Relaxed structures: FeSi

In FeSi, a fraction x of the Si atoms was replaced by Ge. Every composition used one cell of 8 atoms with 4 of these sites, and the atoms and the lattice relaxed.

FeSi (Pm-3m), relaxed in rVV10 (VASP):
{"group": "Pm-3m", "cell": {"a": 2.771}, "sites": [["Fe", "1a", 0, 0, 0], ["Si", "1b", 0.5, 0.5, 0.5]]}

FeSi (Pm-3m), relaxed in vdW-DF2 (VASP):
{"group": "Pm-3m", "cell": {"a": 2.812}, "sites": [["Fe", "1a", 0, 0, 0], ["Si", "1b", 0.5, 0.5, 0.5]]}

FeSi (Pm-3m), relaxed in TPSS (VASP):
{"group": "Pm-3m", "cell": {"a": 2.734}, "sites": [["Fe", "1a", 0, 0, 0], ["Si", "1b", 0.5, 0.5, 0.5]]}

Fe4Si3Ge (Im-3m), relaxed in PBEsol (our DFT code):
{"group": "Im-3m", "cell": {"a": 5.528}, "sites": [["Fe", "8c", 0.25, 0.25, 0.25], ["Ge", "2a", 0, 0, 0], ["Si", "6b", 0, 0, 0.5]]}

Fe4Si3Ge (Im-3m), relaxed in vdW-DF2 (VASP):
{"group": "Im-3m", "cell": {"a": 5.712}, "sites": [["Fe", "8c", 0.25, 0.25, 0.25], ["Ge", "2a", 0, 0, 0], ["Si", "6b", 0, 0, 0.5]]}

Fe4Si3Ge (Im-3m), relaxed in TPSS (VASP):
{"group": "Im-3m", "cell": {"a": 5.541}, "sites": [["Fe", "8c", 0.25, 0.25, 0.25], ["Ge", "2a", 0, 0, 0], ["Si", "6b", 0, 0, 0.5]]}

Fe4Si3Ge (Im-3m), relaxed in HSE06 (our DFT code):
{"group": "Im-3m", "cell": {"a": 5.487}, "sites": [["Fe", "8c", 0.25, 0.25, 0.25], ["Ge", "2a", 0, 0, 0], ["Si", "6b", 0, 0, 0.5]]}

Fe2SiGe (P4/mmm), relaxed in rVV10 (VASP):
{"group": "P4/mmm", "cell": {"a": 4.032, "c": 2.851}, "sites": [["Fe", "2f", 0, 0.5, 0], ["Ge", "1d", 0.5, 0.5, 0.5], ["Si", "1b", 0, 0, 0.5]]}

Fe2SiGe (P4/mmm), relaxed in vdW-DF2 (VASP):
{"group": "P4/mmm", "cell": {"a": 4.099, "c": 2.898}, "sites": [["Fe", "2f", 0, 0.5, 0], ["Ge", "1d", 0.5, 0.5, 0.5], ["Si", "1b", 0, 0, 0.5]]}

Fe2SiGe (P4/mmm), relaxed in TPSS (VASP):
{"group": "P4/mmm", "cell": {"a": 3.965, "c": 2.804}, "sites": [["Fe", "2f", 0, 0.5, 0], ["Ge", "1d", 0.5, 0.5, 0.5], ["Si", "1b", 0, 0, 0.5]]}

Fe2SiGe (P4/mmm), relaxed in HSE06 (our DFT code):
{"group": "P4/mmm", "cell": {"a": 3.924, "c": 2.774}, "sites": [["Fe", "2f", 0, 0.5, 0], ["Ge", "1d", 0.5, 0.5, 0.5], ["Si", "1b", 0, 0, 0.5]]}

Fe4SiGe3 (Im-3m), relaxed in vdW-DF2 (VASP):
{"group": "Im-3m", "cell": {"a": 5.88}, "sites": [["Fe", "8c", 0.25, 0.25, 0.25], ["Ge", "6b", 0, 0, 0.5], ["Si", "2a", 0, 0, 0]]}

Fe4SiGe3 (Im-3m), relaxed in TPSS (VASP):
{"group": "Im-3m", "cell": {"a": 5.674}, "sites": [["Fe", "8c", 0.25, 0.25, 0.25], ["Ge", "6b", 0, 0, 0.5], ["Si", "2a", 0, 0, 0]]}

Fe4SiGe3 (Im-3m), relaxed in HSE06 (our DFT code):
{"group": "Im-3m", "cell": {"a": 5.616}, "sites": [["Fe", "8c", 0.25, 0.25, 0.25], ["Ge", "6b", 0, 0, 0.5], ["Si", "2a", 0, 0, 0]]}

FeGe (Pm-3m), relaxed in rVV10 (VASP):
{"group": "Pm-3m", "cell": {"a": 2.926}, "sites": [["Fe", "1a", 0, 0, 0], ["Ge", "1b", 0.5, 0.5, 0.5]]}

FeGe (Pm-3m), relaxed in vdW-DF2 (VASP):
{"group": "Pm-3m", "cell": {"a": 2.979}, "sites": [["Fe", "1a", 0, 0, 0], ["Ge", "1b", 0.5, 0.5, 0.5]]}

FeGe (Pm-3m), relaxed in TPSS (VASP):
{"group": "Pm-3m", "cell": {"a": 2.868}, "sites": [["Fe", "1a", 0, 0, 0], ["Ge", "1b", 0.5, 0.5, 0.5]]}
